Relaxed crystal structures

CaGeO3 (P-1), relaxed in r2SCAN+rVV10:
{"group": "P-1", "cell": {"a": 8.095, "b": 7.516, "c": 7.274, "alpha": 90.13, "beta": 94.39, "gamma": 103.5}, "sites": [["Ca", "2i", 0.2094, 0.4268, 0.7589], ["Ca", "2i", 0.2072, 0.925, 0.7621], ["Ca", "2i", 0.4862, 0.2454, 0.4704], ["Ge", "2i", 0.182, 0.3944, 0.2744], ["Ge", "2i", 0.177, 0.943, 0.2793], ["Ge", "2i", 0.4076, 0.7269, 0.0525], ["O", "2i", 0.4174, 0.2238, 0.7897], ["O", "2i", 0.4058, 0.7309, 0.815], ["O", "2i", 0.3127, 0.4766, 0.4716], ["O", "2i", 0.3086, 0.9265, 0.4748], ["O", "2i", 0.0324, 0.6245, 0.7316], ["O", "2i", 0.0394, 0.1386, 0.7212], ["O", "2i", 0.2777, 0.5019, 0.078], ["O", "2i", 0.2601, 0.8684, 0.0815], ["O", "2i", 0.2271, 0.1791, 0.239]]}

BaGeO3 (C2/c), relaxed in r2SCAN+rVV10:
{"group": "C2/c", "cell": {"a": 13.128, "b": 7.6, "c": 11.652, "beta": 111.59}, "sites": [["Ba", "8f", 0.0865, 0.2416, 0.4992], ["Ba", "4c", 0.25, 0.25, 0], ["Ge", "8f", 0.1249, 0.4573, 0.2468], ["Ge", "4e", 0, 0.8334, 0.25], ["O", "4e", 0, 0.3623, 0.25], ["O", "8f", 0.1102, 0.6932, 0.2486], ["O", "8f", 0.048, 0.9324, 0.3923], ["O", "8f", 0.2221, 0.4079, 0.3886], ["O", "8f", 0.1256, 0.4088, 0.1032]]}

SrGeO3 (P-1), relaxed in r2SCAN+rVV10:
{"group": "P-1", "cell": {"a": 8.464, "b": 7.814, "c": 7.505, "alpha": 90.23, "beta": 94.58, "gamma": 103.3}, "sites": [["Sr", "2i", 0.193, 0.4227, 0.7647], ["Sr", "2i", 0.2025, 0.9321, 0.7741], ["Sr", "2i", 0.4949, 0.2497, 0.4686], ["Ge", "2i", 0.1872, 0.3866, 0.2722], ["Ge", "2i", 0.189, 0.9532, 0.2772], ["Ge", "2i", 0.4048, 0.7218, 0.0592], ["O", "2i", 0.4211, 0.2337, 0.7966], ["O", "2i", 0.3971, 0.7238, 0.8284], ["O", "2i", 0.3048, 0.4634, 0.469], ["O", "2i", 0.3056, 0.9397, 0.4749], ["O", "2i", 0.0185, 0.633, 0.7363], ["O", "2i", 0.0172, 0.1308, 0.7322], ["O", "2i", 0.276, 0.5084, 0.0904], ["O", "2i", 0.2759, 0.8704, 0.0967], ["O", "2i", 0.2331, 0.1802, 0.2241]]}

CaSiS3 (Cmce), relaxed in r2SCAN+rVV10:
{"group": "Cmce", "cell": {"a": 16.851, "b": 7.317, "c": 7.557}, "sites": [["Ca", "8d", 0.1967, 0, 0], ["Si", "8d", 0.4157, 0, 0], ["S", "8f", 0, 0.1563, 0.3498], ["S", "16g", 0.1622, 0.1582, 0.6584]]}

SrSiS3 (Cmce), relaxed in r2SCAN+rVV10:
{"group": "Cmce", "cell": {"a": 16.649, "b": 7.68, "c": 7.995}, "sites": [["Sr", "8d", 0.1839, 0, 0], ["Si", "8d", 0.4145, 0, 0], ["S", "8f", 0, 0.1521, 0.3589], ["S", "16g", 0.1618, 0.1498, 0.6531]]}

RaGeO3 (C2/c), relaxed in r2SCAN+rVV10:
{"group": "C2/c", "cell": {"a": 13.442, "b": 7.783, "c": 11.868, "beta": 111.68}, "sites": [["Ra", "8f", 0.087, 0.2401, 0.4991], ["Ra", "4c", 0.25, 0.25, 0], ["Ge", "8f", 0.1225, 0.4597, 0.2468], ["Ge", "4e", 0, 0.8282, 0.25], ["O", "4e", 0, 0.368, 0.25], ["O", "8f", 0.1073, 0.6903, 0.2485], ["O", "8f", 0.0467, 0.9281, 0.3889], ["O", "8f", 0.2188, 0.4102, 0.3854], ["O", "8f", 0.1249, 0.4106, 0.1067]]}

BaGeO3 (P-1), relaxed in r2SCAN+rVV10:
{"group": "P-1", "cell": {"a": 8.707, "b": 8.033, "c": 7.544, "alpha": 93.21, "beta": 93.66, "gamma": 102.47}, "sites": [["Ba", "2i", 0.1488, 0.4279, 0.7434], ["Ba", "2i", 0.2115, 0.9718, 0.8416], ["Ba", "2i", 0.5192, 0.2501, 0.4773], ["Ge", "2i", 0.1927, 0.3613, 0.2633], ["Ge", "2i", 0.208, 0.9635, 0.2841], ["Ge", "2i", 0.4023, 0.6891, 0.0666], ["O", "2i", 0.4195, 0.3111, 0.8224], ["O", "2i", 0.3692, 0.7167, 0.8434], ["O", "2i", 0.3067, 0.4453, 0.4575], ["O", "2i", 0.2705, 0.981, 0.5072], ["O", "2i", 0.0066, 0.6827, 0.7137], ["O", "2i", -0.0235, 0.1329, 0.8082], ["O", "2i", 0.2383, 0.513, 0.0989], ["O", "2i", 0.3565, 0.8755, 0.1822], ["O", "2i", 0.2578, 0.1717, 0.1943]]}

BaGeO3 (P-1), relaxed in r2SCAN+rVV10:
{"group": "P-1", "cell": {"a": 7.357, "b": 10.304, "c": 7.385, "alpha": 69.85, "beta": 104.68, "gamma": 97.43}, "sites": [["Ba", "2i", 0.2586, 0.4986, 0.7478], ["Ba", "2i", 0.4223, 0.8342, 0.9179], ["Ba", "2i", 0.0843, 0.8518, 0.2842], ["Ge", "2i", 0.1068, 0.2087, 0.1582], ["Ge", "2i", 0.2282, 0.4785, 0.2689], ["Ge", "2i", 0.4454, 0.2021, 0.517], ["O", "2i", 0.2265, 0.2402, -0.027], ["O", "2i", -0.0831, 0.0977, 0.1128], ["O", "2i", 0.0437, 0.3611, 0.1873], ["O", "2i", 0.3699, 0.5492, 0.1035], ["O", "2i", 0.1187, 0.5873, 0.3353], ["O", "2i", 0.3522, 0.3598, 0.5014], ["O", "2i", 0.6272, 0.2393, 0.3942], ["O", "2i", 0.5292, 0.1017, 0.7578], ["O", "2i", 0.248, 0.1157, 0.3964]]}

BaSiS3 (P-1), relaxed in r2SCAN:
{"group": "P-1", "cell": {"a": 8.676, "b": 12.274, "c": 8.668, "alpha": 67.86, "beta": 105.22, "gamma": 100.96}, "sites": [["Ba", "2i", 0.2418, 0.4966, 0.7379], ["Ba", "2i", 0.416, 0.8003, 0.9576], ["Ba", "2i", 0.1117, 0.8628, 0.268], ["Si", "2i", 0.0983, 0.1941, 0.1666], ["Si", "2i", 0.2315, 0.4535, 0.2793], ["Si", "2i", 0.437, 0.1897, 0.5164], ["S", "2i", 0.2176, 0.2291, -0.0305], ["S", "2i", -0.1064, 0.0778, 0.1285], ["S", "2i", 0.0224, 0.3466, 0.1867], ["S", "2i", 0.3826, 0.5196, 0.1076], ["S", "2i", 0.1397, 0.581, 0.3265], ["S", "2i", 0.352, 0.3425, 0.5291], ["S", "2i", 0.6239, 0.2357, 0.3855], ["S", "2i", 0.5197, 0.0818, 0.7668], ["S", "2i", 0.2253, 0.0914, 0.4154]]}

CaGeO3 (C2/c), relaxed in r2SCAN+rVV10:
{"group": "C2/c", "cell": {"a": 11.873, "b": 6.875, "c": 10.945, "beta": 110.66}, "sites": [["Ca", "8f", 0.085, 0.2462, 0.4993], ["Ca", "4c", 0.25, 0.25, 0], ["Ge", "8f", 0.1353, 0.4463, 0.2454], ["Ge", "4e", 0, 0.8558, 0.25], ["O", "4e", 0, 0.3355, 0.25], ["O", "8f", 0.1236, 0.706, 0.2488], ["O", "8f", 0.0533, 0.9463, 0.405], ["O", "8f", 0.2335, 0.3987, 0.3992], ["O", "8f", 0.1246, 0.4046, 0.0866]]}
